Relaxed structures from a DFT study of O3 adsorbed on amorphous Si2N2O with 1.7 NH2, 3.4 OH and 3.4 NH per nm²

They can include metastable forms and reference structures, such as a clean host or a free molecule. Learned potentials proposed many of the starting structures, and made any amorphous part.

A slab (H24N38O21Si35), relaxed in r2SCAN+rVV10 with the first 43 atoms held:
118
Lattice="10.922 0 0 0.0679 10.7905 0 0 0 29" pbc="T T F"
H 0.708 9.594 5
H 10.115 7.177 5.79
N 0.896 10.101 5.853
H 7.609 5.787 5.981
H 4.85 7.588 6.139
H 3.106 3.447 6.18
H 0.412 4.178 6.151
H 6.426 8.573 6.28
H 3.903 5.499 6.486
H 7.761 3.693 6.649
O 9.733 1.228 6.785
H 4.053 0.94 6.923
N 7.094 8.241 6.956
Si 10.594 10.637 6.956
N 2.712 3.195 7.079
Si 4.576 6.609 7.206
Si 7.427 6.565 7.23
Si 10.137 7.73 7.165
N 9.49 9.339 7.226
N 7.232 0.273 7.261
Si 1.631 9.395 7.302
H 3.095 9.39 7.338
N 7.762 3.068 7.436
Si 1.142 3.917 7.402
H 6.286 0.528 7.525
Si 8.35 1.5 7.583
N 0.922 7.84 7.628
Si 3.59 1.934 7.909
Si 7.85 9.495 7.861
N 6.018 6.035 8.082
N 8.939 6.819 8.06
N 0.775 10.541 8.269
N 3.588 7.161 8.469
O 0.424 2.97 8.571
N 1.164 5.246 8.554
Si 1.85 6.815 8.665
O 4.874 2.335 8.835
O 2.588 1.441 9.069
Si 8.107 3.356 9.133
N 8.503 1.684 9.304
N 9.365 4.446 9.44
Si 9.002 6.091 9.548
Si 0.161 4.258 9.594
Si 1.458 0.44 9.608
N 7.65 9.658 9.615
Si 6.161 5.465 9.728
N 6.686 3.828 9.954
Si 3.833 7.175 10.188
Si 7.764 0.538 10.254
Si 5.566 2.565 10.29
O 10.336 6.608 10.29
N 2.103 7.257 10.347
O 2.45 10.032 10.266
N 7.521 6.311 10.385
O 4.795 5.889 10.497
N 0.432 1.041 10.886
N 6.267 1.109 10.968
O 4.395 8.369 11.146
Si 1.802 8.781 11.065
N 0.132 9.109 11.07
O 4.599 3.359 11.303
N 0.42 4.018 11.322
Si 7.958 9.216 11.329
N 8.797 10.733 11.535
Si 10.423 7.641 11.551
Si 10.465 10.616 11.681
Si 0.834 2.415 11.871
Si 7.999 6.419 12.025
N 8.824 7.917 11.973
N 2.451 2.229 12.332
N 6.641 9.347 12.442
Si 5.925 0.195 12.463
Si 3.679 3.371 12.605
Si 3.978 8.995 12.649
Si 10.748 5.074 12.704
N 8.981 5.16 12.749
N 0.365 6.742 12.698
N 2.306 8.685 12.716
N 4.309 10.694 12.743
O 3.177 4.822 13.101
O 10.902 2.146 13.266
N 6.871 6.462 13.288
O 10.716 10.468 13.307
Si 3.242 1.128 13.43
O 6.605 1.041 13.695
Si 6.457 8.107 13.72
Si 1.371 7.678 13.776
N 4.359 2.428 13.893
O 6.726 3.77 13.899
N 4.772 8.209 13.941
Si 7.712 5.059 13.977
Si 0.329 0.873 14.234
N 0.606 4.575 14.151
Si 6.006 2.385 14.395
H 4.228 7.478 14.399
N 2.009 0.662 14.517
H 0.328 3.691 14.547
Si 2.248 5.013 14.462
H 10.775 9.096 14.5
N 2.351 6.681 14.775
O 0.476 8.468 14.89
O 7.314 8.503 15.052
H 2.288 10.691 15.158
H 3.331 3.372 15.443
H 7.757 7.763 15.483
N 8.293 5.266 15.562
H 9.537 0.882 15.654
O 10.495 0.967 15.66
O 2.821 4.152 15.714
H 9.258 5.556 15.663
H 2.246 6.936 15.752
O 4.927 10.421 15.884
N 6.321 2.255 16.067
H 8.068 4.562 16.25
O 3.283 9.075 16.254
H 6.187 1.343 16.482
O 4.398 9.552 16.642
H 5.967 2.97 16.686

A slab (H24N38O21Si35), relaxed in r2SCAN+rVV10 with the first 43 atoms held:
118
Lattice="10.922 0 0 0.0679 10.7905 0 0 0 29" pbc="T T F"
H 0.708 9.594 5
H 10.115 7.177 5.79
N 0.896 10.101 5.853
H 7.609 5.787 5.981
H 4.85 7.588 6.139
H 3.106 3.447 6.18
H 0.412 4.178 6.151
H 6.426 8.573 6.28
H 3.903 5.499 6.486
H 7.761 3.693 6.649
O 9.733 1.228 6.785
H 4.053 0.94 6.923
N 7.094 8.241 6.956
Si 10.594 10.637 6.956
N 2.712 3.195 7.079
Si 4.576 6.609 7.206
Si 7.427 6.565 7.23
Si 10.137 7.73 7.165
N 9.49 9.339 7.226
N 7.232 0.273 7.261
Si 1.631 9.395 7.302
H 3.095 9.39 7.338
N 7.762 3.068 7.436
Si 1.142 3.917 7.402
H 6.286 0.528 7.525
Si 8.35 1.5 7.583
N 0.922 7.84 7.628
Si 3.59 1.934 7.909
Si 7.85 9.495 7.861
N 6.018 6.035 8.082
N 8.939 6.819 8.06
N 0.775 10.541 8.269
N 3.588 7.161 8.469
O 0.424 2.97 8.571
N 1.164 5.246 8.554
Si 1.85 6.815 8.665
O 4.874 2.335 8.835
O 2.588 1.441 9.069
Si 8.107 3.356 9.133
N 8.503 1.684 9.304
N 9.365 4.446 9.44
Si 9.002 6.091 9.548
Si 0.161 4.258 9.594
Si 1.457 0.441 9.612
N 7.655 9.659 9.611
Si 6.164 5.468 9.731
N 6.688 3.83 9.951
Si 3.831 7.174 10.189
Si 7.767 0.54 10.259
Si 5.567 2.569 10.287
O 10.336 6.611 10.288
N 2.101 7.255 10.345
O 2.447 10.031 10.267
N 7.524 6.309 10.392
O 4.796 5.89 10.496
N 0.429 1.039 10.887
N 6.27 1.114 10.972
O 4.389 8.368 11.141
Si 1.803 8.779 11.068
N 0.132 9.108 11.075
O 4.592 3.375 11.28
N 0.414 4.021 11.321
Si 7.957 9.207 11.326
N 8.798 10.724 11.534
Si 10.424 7.638 11.555
Si 10.468 10.612 11.69
Si 0.827 2.42 11.868
Si 8.006 6.41 12.038
N 8.824 7.913 11.974
N 2.451 2.236 12.307
Si 5.917 0.177 12.449
N 6.628 9.333 12.413
Si 3.676 3.381 12.584
Si 10.741 5.073 12.72
N 0.364 6.741 12.705
N 2.306 8.676 12.717
Si 3.979 8.976 12.656
N 4.304 10.683 12.729
N 8.981 5.156 12.766
O 3.186 4.828 13.097
O 10.908 2.143 13.266
N 6.865 6.455 13.293
O 10.717 10.471 13.316
Si 3.248 1.131 13.387
O 6.583 0.983 13.719
Si 6.438 8.097 13.71
N 4.379 2.421 13.845
O 6.839 3.682 13.827
Si 1.373 7.671 13.781
Si 7.69 5.064 13.995
N 4.769 8.222 13.954
N 0.624 4.563 14.145
Si 0.342 0.875 14.239
Si 6.021 2.376 14.354
H 4.238 7.485 14.416
N 2.033 0.674 14.493
Si 2.257 5.012 14.461
H 10.778 9.084 14.531
H 0.341 3.689 14.558
N 2.357 6.68 14.781
O 0.51 8.48 14.907
O 7.374 8.434 15.005
H 2.305 10.749 15.182
H 7.332 9.335 15.351
H 3.383 3.396 15.453
N 8.052 5.277 15.633
O 10.566 0.973 15.682
O 2.831 4.149 15.71
H 9.631 0.724 15.78
H 2.209 6.911 15.757
H 8.375 6.197 15.905
N 6.22 2.346 16.052
H 8.554 4.559 16.133
O 7.952 0.2 16.267
H 6.333 3.222 16.544
H 5.749 1.659 16.622
O 7.98 0.234 17.556
O 6.865 0.11 18.134

A slab (H24N38O21Si35), relaxed in r2SCAN+rVV10 with the first 43 atoms held:
118
Lattice="10.922 0 0 0.0679 10.7905 0 0 0 29" pbc="T T F"
H 0.708 9.594 5
H 10.115 7.177 5.79
N 0.896 10.101 5.853
H 7.609 5.787 5.981
H 4.85 7.588 6.139
H 3.106 3.447 6.18
H 0.412 4.178 6.151
H 6.426 8.573 6.28
H 3.903 5.499 6.486
H 7.761 3.693 6.649
O 9.733 1.228 6.785
H 4.053 0.94 6.923
N 7.094 8.241 6.956
Si 10.594 10.637 6.956
N 2.712 3.195 7.079
Si 4.576 6.609 7.206
Si 7.427 6.565 7.23
Si 10.137 7.73 7.165
N 9.49 9.339 7.226
N 7.232 0.273 7.261
Si 1.631 9.395 7.302
H 3.095 9.39 7.338
N 7.762 3.068 7.436
Si 1.142 3.917 7.402
H 6.286 0.528 7.525
Si 8.35 1.5 7.583
N 0.922 7.84 7.628
Si 3.59 1.934 7.909
Si 7.85 9.495 7.861
N 6.018 6.035 8.082
N 8.939 6.819 8.06
N 0.775 10.541 8.269
N 3.588 7.161 8.469
O 0.424 2.97 8.571
N 1.164 5.246 8.554
Si 1.85 6.815 8.665
O 4.874 2.335 8.835
O 2.588 1.441 9.069
Si 8.107 3.356 9.133
N 8.503 1.684 9.304
N 9.365 4.446 9.44
Si 9.002 6.091 9.548
Si 0.161 4.258 9.594
Si 1.459 0.44 9.61
N 7.651 9.657 9.613
Si 6.162 5.466 9.73
N 6.686 3.828 9.953
Si 3.833 7.177 10.189
Si 7.762 0.539 10.256
Si 5.565 2.566 10.292
O 10.337 6.608 10.287
N 2.102 7.256 10.346
O 2.451 10.034 10.267
N 7.523 6.31 10.386
O 4.796 5.891 10.498
N 0.433 1.042 10.885
N 6.263 1.106 10.967
O 4.386 8.375 11.142
Si 1.806 8.781 11.067
N 0.134 9.109 11.068
O 4.595 3.362 11.3
N 0.422 4.018 11.321
Si 7.956 9.212 11.33
Si 10.425 7.641 11.548
N 8.799 10.729 11.531
Si 10.467 10.614 11.678
Si 0.835 2.417 11.869
Si 8.003 6.416 12.028
N 8.826 7.916 11.97
N 2.452 2.23 12.332
N 6.635 9.337 12.43
Si 5.921 0.182 12.46
Si 3.683 3.373 12.609
Si 10.748 5.073 12.707
N 8.986 5.157 12.749
N 0.364 6.741 12.699
N 2.304 8.681 12.719
Si 3.981 8.977 12.662
N 4.307 10.685 12.757
O 3.18 4.82 13.113
O 10.902 2.146 13.262
N 6.877 6.453 13.29
O 10.722 10.469 13.304
Si 3.245 1.13 13.422
O 6.601 1.017 13.695
Si 6.443 8.097 13.72
O 6.756 3.735 13.847
Si 1.367 7.675 13.777
N 4.367 2.422 13.889
N 4.771 8.206 13.945
Si 7.708 5.044 13.971
Si 0.328 0.875 14.231
N 0.605 4.574 14.153
Si 6.022 2.377 14.384
H 4.259 7.454 14.402
N 2.012 0.673 14.52
H 0.33 3.685 14.541
Si 2.245 5.014 14.469
H 10.775 9.1 14.51
N 2.339 6.681 14.783
O 0.482 8.474 14.895
O 7.33 8.521 15.029
H 2.279 10.746 15.208
H 3.37 3.401 15.458
H 7.788 7.793 15.462
N 8.3 5.226 15.555
H 9.54 0.894 15.657
O 10.499 0.963 15.659
O 2.8 4.142 15.723
H 9.263 5.509 15.676
O 5.331 5.651 15.738
H 2.22 6.928 15.759
N 6.345 2.252 16.048
H 8.018 4.571 16.269
H 6.205 1.365 16.507
H 6.122 3.021 16.666
O 5.387 5.878 16.984
O 5.96 5.001 17.704

A slab (H24N38O21Si35), relaxed in r2SCAN+rVV10 with the first 43 atoms held:
118
Lattice="10.922 0 0 0.0679 10.7905 0 0 0 29" pbc="T T F"
H 0.708 9.594 5
H 10.115 7.177 5.79
N 0.896 10.101 5.853
H 7.609 5.787 5.981
H 4.85 7.588 6.139
H 3.106 3.447 6.18
H 0.412 4.178 6.151
H 6.426 8.573 6.28
H 3.903 5.499 6.486
H 7.761 3.693 6.649
O 9.733 1.228 6.785
H 4.053 0.94 6.923
N 7.094 8.241 6.956
Si 10.594 10.637 6.956
N 2.712 3.195 7.079
Si 4.576 6.609 7.206
Si 7.427 6.565 7.23
Si 10.137 7.73 7.165
N 9.49 9.339 7.226
N 7.232 0.273 7.261
Si 1.631 9.395 7.302
H 3.095 9.39 7.338
N 7.762 3.068 7.436
Si 1.142 3.917 7.402
H 6.286 0.528 7.525
Si 8.35 1.5 7.583
N 0.922 7.84 7.628
Si 3.59 1.934 7.909
Si 7.85 9.495 7.861
N 6.018 6.035 8.082
N 8.939 6.819 8.06
N 0.775 10.541 8.269
N 3.588 7.161 8.469
O 0.424 2.97 8.571
N 1.164 5.246 8.554
Si 1.85 6.815 8.665
O 4.874 2.335 8.835
O 2.588 1.441 9.069
Si 8.107 3.356 9.133
N 8.503 1.684 9.304
N 9.365 4.446 9.44
Si 9.002 6.091 9.548
Si 0.161 4.258 9.594
Si 1.459 0.44 9.613
N 7.654 9.661 9.608
Si 6.165 5.468 9.732
N 6.687 3.829 9.951
Si 3.831 7.172 10.19
Si 7.764 0.544 10.261
Si 5.565 2.571 10.289
O 10.337 6.609 10.287
N 2.101 7.253 10.346
O 2.45 10.03 10.265
N 7.524 6.311 10.39
O 4.795 5.888 10.495
N 0.429 1.037 10.887
N 6.268 1.115 10.974
O 4.388 8.366 11.143
Si 1.806 8.777 11.068
N 0.135 9.105 11.068
O 4.583 3.365 11.281
N 0.413 4.018 11.322
Si 7.957 9.207 11.32
N 8.8 10.722 11.528
Si 10.425 7.638 11.554
Si 10.471 10.608 11.686
Si 0.824 2.417 11.874
Si 8.007 6.413 12.039
N 8.825 7.916 11.969
N 2.445 2.227 12.32
N 6.625 9.336 12.4
Si 5.913 0.179 12.451
Si 3.676 3.37 12.592
Si 10.737 5.07 12.721
N 0.36 6.742 12.708
N 2.307 8.674 12.717
Si 3.981 8.973 12.661
N 4.301 10.681 12.741
N 8.977 5.155 12.762
O 3.183 4.818 13.095
O 10.896 2.133 13.265
N 6.869 6.459 13.292
O 10.713 10.454 13.311
Si 3.239 1.126 13.406
O 6.593 0.977 13.721
Si 6.446 8.101 13.699
O 6.761 3.703 13.763
Si 1.377 7.666 13.782
N 4.371 2.413 13.86
Si 7.671 5.041 13.977
N 4.777 8.216 13.954
N 0.623 4.558 14.142
Si 0.326 0.861 14.235
Si 6.021 2.373 14.357
H 4.251 7.469 14.405
N 2.015 0.669 14.508
Si 2.256 5.004 14.46
H 0.312 3.711 14.59
H 10.747 9.031 14.613
N 2.368 6.672 14.775
O 0.538 8.466 14.931
O 7.411 8.491 14.959
H 7.523 9.434 15.129
H 2.285 10.744 15.198
H 3.346 3.365 15.451
N 8.057 5.159 15.61
H 9.579 0.733 15.725
O 10.519 0.953 15.671
O 2.829 4.143 15.711
H 2.218 6.905 15.751
H 8.606 5.935 15.949
N 6.326 2.325 16.027
H 8.183 4.322 16.159
H 6.333 1.453 16.532
H 6.031 3.089 16.616
O 8.054 10.696 16.702
O 9.511 9.119 17.012
O 8.591 9.821 17.492

A slab (H24N38O21Si35), relaxed in r2SCAN+rVV10 with the first 43 atoms held:
118
Lattice="10.922 0 0 0.0679 10.7905 0 0 0 29" pbc="T T F"
H 0.708 9.594 5
H 10.115 7.177 5.79
N 0.896 10.101 5.853
H 7.609 5.787 5.981
H 4.85 7.588 6.139
H 3.106 3.447 6.18
H 0.412 4.178 6.151
H 6.426 8.573 6.28
H 3.903 5.499 6.486
H 7.761 3.693 6.649
O 9.733 1.228 6.785
H 4.053 0.94 6.923
N 7.094 8.241 6.956
Si 10.594 10.637 6.956
N 2.712 3.195 7.079
Si 4.576 6.609 7.206
Si 7.427 6.565 7.23
Si 10.137 7.73 7.165
N 9.49 9.339 7.226
N 7.232 0.273 7.261
Si 1.631 9.395 7.302
H 3.095 9.39 7.338
N 7.762 3.068 7.436
Si 1.142 3.917 7.402
H 6.286 0.528 7.525
Si 8.35 1.5 7.583
N 0.922 7.84 7.628
Si 3.59 1.934 7.909
Si 7.85 9.495 7.861
N 6.018 6.035 8.082
N 8.939 6.819 8.06
N 0.775 10.541 8.269
N 3.588 7.161 8.469
O 0.424 2.97 8.571
N 1.164 5.246 8.554
Si 1.85 6.815 8.665
O 4.874 2.335 8.835
O 2.588 1.441 9.069
Si 8.107 3.356 9.133
N 8.503 1.684 9.304
N 9.365 4.446 9.44
Si 9.002 6.091 9.548
Si 0.161 4.258 9.594
Si 1.456 0.441 9.61
N 7.654 9.656 9.612
Si 6.161 5.465 9.728
N 6.685 3.828 9.954
Si 3.832 7.176 10.188
Si 7.768 0.535 10.254
Si 5.566 2.565 10.291
O 10.336 6.61 10.289
N 2.101 7.258 10.346
O 2.448 10.035 10.27
N 7.522 6.309 10.383
O 4.794 5.889 10.497
N 0.432 1.04 10.892
N 6.265 1.104 10.962
O 4.389 8.373 11.142
Si 1.802 8.783 11.068
N 0.131 9.111 11.083
O 4.607 3.356 11.318
N 0.424 4.018 11.322
Si 7.962 9.21 11.323
N 8.796 10.729 11.537
Si 10.424 7.639 11.554
Si 10.464 10.618 11.695
Si 0.833 2.416 11.876
Si 8.003 6.41 12.023
N 8.824 7.912 11.975
N 2.455 2.228 12.333
Si 5.926 0.179 12.446
N 6.635 9.333 12.422
Si 3.68 3.371 12.617
Si 10.751 5.071 12.709
N 0.368 6.739 12.698
N 2.304 8.682 12.719
Si 3.977 8.98 12.657
N 8.988 5.159 12.751
N 4.315 10.685 12.758
O 3.184 4.816 13.127
O 10.902 2.152 13.268
N 6.861 6.442 13.27
O 10.709 10.482 13.324
Si 3.239 1.121 13.421
O 6.626 1.02 13.681
Si 6.429 8.079 13.681
Si 1.369 7.674 13.777
N 4.367 2.412 13.899
O 6.76 3.741 13.861
N 4.765 8.207 13.947
Si 7.718 5.056 13.977
N 0.606 4.574 14.156
Si 0.318 0.889 14.254
Si 6.018 2.378 14.334
H 4.232 7.461 14.39
N 2.011 0.67 14.512
Si 2.242 5.013 14.481
H 10.799 9.121 14.498
H 0.315 3.702 14.568
N 2.346 6.685 14.784
O 0.483 8.475 14.89
O 7.324 8.51 14.997
H 2.276 10.767 15.225
H 3.356 3.415 15.542
H 7.72 7.766 15.471
N 8.251 5.31 15.568
O 10.559 0.989 15.7
H 9.222 5.575 15.679
O 2.79 4.171 15.751
H 2.211 6.926 15.759
H 9.604 0.933 15.862
H 7.076 10.222 15.869
O 6.112 2.276 16.004
O 7.476 2.495 16.238
H 8.002 4.604 16.252
N 7.044 0.014 16.712
O 7.991 0.807 16.895
H 6.282 0.016 17.385

A slab (H24N38O21Si35), relaxed in r2SCAN+rVV10 with the first 43 atoms held:
118
Lattice="10.922 0 0 0.0679 10.7905 0 0 0 29" pbc="T T F"
H 0.708 9.594 5
H 10.115 7.177 5.79
N 0.896 10.101 5.853
H 7.609 5.787 5.981
H 4.85 7.588 6.139
H 3.106 3.447 6.18
H 0.412 4.178 6.151
H 6.426 8.573 6.28
H 3.903 5.499 6.486
H 7.761 3.693 6.649
O 9.733 1.228 6.785
H 4.053 0.94 6.923
N 7.094 8.241 6.956
Si 10.594 10.637 6.956
N 2.712 3.195 7.079
Si 4.576 6.609 7.206
Si 7.427 6.565 7.23
Si 10.137 7.73 7.165
N 9.49 9.339 7.226
N 7.232 0.273 7.261
Si 1.631 9.395 7.302
H 3.095 9.39 7.338
N 7.762 3.068 7.436
Si 1.142 3.917 7.402
H 6.286 0.528 7.525
Si 8.35 1.5 7.583
N 0.922 7.84 7.628
Si 3.59 1.934 7.909
Si 7.85 9.495 7.861
N 6.018 6.035 8.082
N 8.939 6.819 8.06
N 0.775 10.541 8.269
N 3.588 7.161 8.469
O 0.424 2.97 8.571
N 1.164 5.246 8.554
Si 1.85 6.815 8.665
O 4.874 2.335 8.835
O 2.588 1.441 9.069
Si 8.107 3.356 9.133
N 8.503 1.684 9.304
N 9.365 4.446 9.44
Si 9.002 6.091 9.548
Si 0.161 4.258 9.594
Si 1.459 0.441 9.616
N 7.653 9.662 9.609
Si 6.165 5.468 9.734
N 6.686 3.829 9.95
Si 3.831 7.173 10.191
Si 7.76 0.547 10.262
Si 5.563 2.572 10.29
O 10.337 6.612 10.285
N 2.101 7.253 10.345
O 2.45 10.029 10.264
N 7.524 6.312 10.388
O 4.795 5.888 10.494
N 0.428 1.038 10.886
N 6.266 1.115 10.973
O 4.388 8.367 11.145
Si 1.806 8.777 11.069
N 0.135 9.105 11.066
O 4.581 3.368 11.279
N 0.41 4.019 11.321
Si 7.955 9.206 11.327
N 8.802 10.718 11.521
Si 10.425 7.638 11.553
Si 10.475 10.608 11.687
Si 0.822 2.419 11.876
Si 8.005 6.412 12.037
N 8.824 7.915 11.967
N 2.445 2.227 12.316
N 6.626 9.34 12.406
Si 5.911 0.182 12.457
Si 3.673 3.371 12.591
Si 10.734 5.07 12.724
N 0.358 6.742 12.708
N 2.305 8.674 12.718
Si 3.979 8.975 12.664
N 4.3 10.683 12.742
N 8.974 5.156 12.763
O 3.178 4.82 13.091
O 10.892 2.132 13.263
N 6.859 6.457 13.28
O 10.711 10.454 13.31
Si 3.237 1.129 13.408
O 6.596 0.987 13.716
Si 6.446 8.097 13.705
O 6.751 3.704 13.752
Si 1.374 7.668 13.785
N 4.366 2.416 13.86
Si 7.661 5.04 13.975
N 4.777 8.219 13.957
N 0.624 4.557 14.141
Si 0.318 0.863 14.239
Si 6.015 2.376 14.361
H 4.251 7.473 14.41
N 2.01 0.673 14.506
Si 2.256 5.006 14.459
H 0.299 3.727 14.61
H 10.729 9.015 14.631
N 2.368 6.674 14.774
O 0.537 8.465 14.935
O 7.417 8.455 14.963
H 7.521 9.387 15.2
H 2.283 10.763 15.21
H 3.333 3.36 15.454
N 8.042 5.159 15.605
O 10.514 0.956 15.671
O 2.834 4.15 15.711
H 9.593 0.664 15.76
H 2.219 6.906 15.75
N 6.299 2.32 16.029
H 8.574 5.936 15.966
H 8.102 4.331 16.176
H 6.494 1.453 16.506
H 5.939 3.027 16.65
O 8.075 10.71 16.561
O 9.484 9.137 17.11
O 8.537 9.879 17.471
